Relaxed crystal structures

MgSe (Fm-3m), relaxed in r2SCANh:
{"group": "Fm-3m", "cell": {"a": 5.467}, "sites": [["Mg", "4a", 0, 0, 0], ["Se", "4b", 0.5, 0.5, 0.5]]}

Mg26CdSe27 (Fm-3m), relaxed in r2SCANh:
{"group": "Fm-3m", "cell": {"a": 16.422}, "sites": [["Mg", "24e", 0.3342, 0, 0], ["Mg", "32f", 0.3334, 0.3334, 0.3334], ["Mg", "48h", 0, 0.1669, 0.1669], ["Cd", "4a", 0, 0, 0], ["Se", "4b", 0.5, 0.5, 0.5], ["Se", "24e", 0.1697, 0, 0], ["Se", "32f", 0.1666, 0.1666, 0.1666], ["Se", "48i", 0.5, 0.1666, 0.1666]]}

PbMg26Se27 (Fm-3m), relaxed in r2SCANh:
{"group": "Fm-3m", "cell": {"a": 16.493}, "sites": [["Pb", "4a", 0, 0, 0], ["Mg", "24e", 0.3357, 0, 0], ["Mg", "32f", 0.3333, 0.3333, 0.3333], ["Mg", "48h", 0, 0.1677, 0.1677], ["Se", "4b", 0.5, 0.5, 0.5], ["Se", "24e", 0.1764, 0, 0], ["Se", "32f", 0.1666, 0.1666, 0.1666], ["Se", "48i", 0.5, 0.1667, 0.1667]]}

Mg26GeSe27 (Fm-3m), relaxed in r2SCANh:
{"group": "Fm-3m", "cell": {"a": 16.42}, "sites": [["Mg", "24e", 0.3343, 0, 0], ["Mg", "32f", 0.3333, 0.3333, 0.3333], ["Mg", "48h", 0, 0.1669, 0.1669], ["Ge", "4a", 0, 0, 0], ["Se", "4b", 0.5, 0.5, 0.5], ["Se", "24e", 0.1692, 0, 0], ["Se", "32f", 0.1667, 0.1667, 0.1667], ["Se", "48i", 0.5, 0.1667, 0.1667]]}

BaMg26Se27 (Fm-3m), relaxed in r2SCANh:
{"group": "Fm-3m", "cell": {"a": 16.556}, "sites": [["Ba", "4a", 0, 0, 0], ["Mg", "24e", 0.3365, 0, 0], ["Mg", "32f", 0.3334, 0.3334, 0.3334], ["Mg", "48h", 0, 0.1686, 0.1686], ["Se", "4b", 0.5, 0.5, 0.5], ["Se", "24e", 0.1814, 0, 0], ["Se", "32f", 0.1666, 0.1666, 0.1666], ["Se", "48i", 0.5, 0.1668, 0.1668]]}

Mg27PoSe26 (Fm-3m), relaxed in r2SCAN:
{"group": "Fm-3m", "cell": {"a": 16.501}, "sites": [["Mg", "4a", 0, 0, 0], ["Mg", "24e", 0.3249, 0, 0], ["Mg", "32f", 0.3334, 0.3334, 0.3334], ["Mg", "48h", 0, 0.1677, 0.1677], ["Po", "4b", 0.5, 0.5, 0.5], ["Se", "24e", 0.1649, 0, 0], ["Se", "32f", 0.1666, 0.1666, 0.1666], ["Se", "48i", 0.5, 0.1675, 0.1675]]}

Mg26SiSe27 (Fm-3m), relaxed in r2SCAN:
{"group": "Fm-3m", "cell": {"a": 16.427}, "sites": [["Mg", "24e", 0.334, 0, 0], ["Mg", "32f", 0.3333, 0.3333, 0.3333], ["Mg", "48h", 0, 0.1667, 0.1667], ["Si", "4a", 0, 0, 0], ["Se", "4b", 0.5, 0.5, 0.5], ["Se", "24e", 0.167, 0, 0], ["Se", "32f", 0.1667, 0.1667, 0.1667], ["Se", "48i", 0.5, 0.1668, 0.1668]]}

Mg27TeSe26 (Fm-3m), relaxed in r2SCANh:
{"group": "Fm-3m", "cell": {"a": 16.451}, "sites": [["Mg", "4a", 0, 0, 0], ["Mg", "24e", 0.327, 0, 0], ["Mg", "32f", 0.3334, 0.3334, 0.3334], ["Mg", "48h", 0, 0.1674, 0.1674], ["Te", "4b", 0.5, 0.5, 0.5], ["Se", "24e", 0.1654, 0, 0], ["Se", "32f", 0.1666, 0.1666, 0.1666], ["Se", "48i", 0.5, 0.1673, 0.1673]]}

Mg27Se26S (Fm-3m), relaxed in r2SCANh:
{"group": "Fm-3m", "cell": {"a": 16.365}, "sites": [["Mg", "4a", 0, 0, 0], ["Mg", "24e", 0.3371, 0, 0], ["Mg", "32f", 0.3333, 0.3333, 0.3333], ["Mg", "48h", 0, 0.1662, 0.1662], ["Se", "24e", 0.1672, 0, 0], ["Se", "32f", 0.1667, 0.1667, 0.1667], ["Se", "48i", 0.5, 0.1663, 0.1663], ["S", "4b", 0.5, 0.5, 0.5]]}

Mg26SnSe27 (Fm-3m), relaxed in r2SCANh:
{"group": "Fm-3m", "cell": {"a": 16.472}, "sites": [["Mg", "24e", 0.3353, 0, 0], ["Mg", "32f", 0.3333, 0.3333, 0.3333], ["Mg", "48h", 0, 0.1676, 0.1676], ["Sn", "4a", 0, 0, 0], ["Se", "4b", 0.5, 0.5, 0.5], ["Se", "24e", 0.1742, 0, 0], ["Se", "32f", 0.1667, 0.1667, 0.1667], ["Se", "48i", 0.5, 0.1668, 0.1668]]}

Mg26HgSe27 (Fm-3m), relaxed in r2SCANh:
{"group": "Fm-3m", "cell": {"a": 16.435}, "sites": [["Mg", "24e", 0.3346, 0, 0], ["Mg", "32f", 0.3334, 0.3334, 0.3334], ["Mg", "48h", 0, 0.1669, 0.1669], ["Hg", "4a", 0, 0, 0], ["Se", "4b", 0.5, 0.5, 0.5], ["Se", "24e", 0.1709, 0, 0], ["Se", "32f", 0.1666, 0.1666, 0.1666], ["Se", "48i", 0.5, 0.1666, 0.1666]]}

Mg26HgSe27 (Fm-3m), relaxed in HSE06:
{"group": "Fm-3m", "cell": {"a": 16.438}, "sites": [["Mg", "24e", 0.3346, 0, 0], ["Mg", "32f", 0.3334, 0.3334, 0.3334], ["Mg", "48h", 0, 0.1669, 0.1669], ["Hg", "4a", 0, 0, 0], ["Se", "4b", 0.5, 0.5, 0.5], ["Se", "24e", 0.1708, 0, 0], ["Se", "32f", 0.1666, 0.1666, 0.1666], ["Se", "48i", 0.5, 0.1666, 0.1666]]}

CaMg26Se27 (Fm-3m), relaxed in r2SCANh:
{"group": "Fm-3m", "cell": {"a": 16.451}, "sites": [["Ca", "4a", 0, 0, 0], ["Mg", "24e", 0.3343, 0, 0], ["Mg", "32f", 0.3334, 0.3334, 0.3334], ["Mg", "48h", 0, 0.1674, 0.1674], ["Se", "4b", 0.5, 0.5, 0.5], ["Se", "24e", 0.1728, 0, 0], ["Se", "32f", 0.1667, 0.1667, 0.1667], ["Se", "48i", 0.5, 0.1667, 0.1667]]}
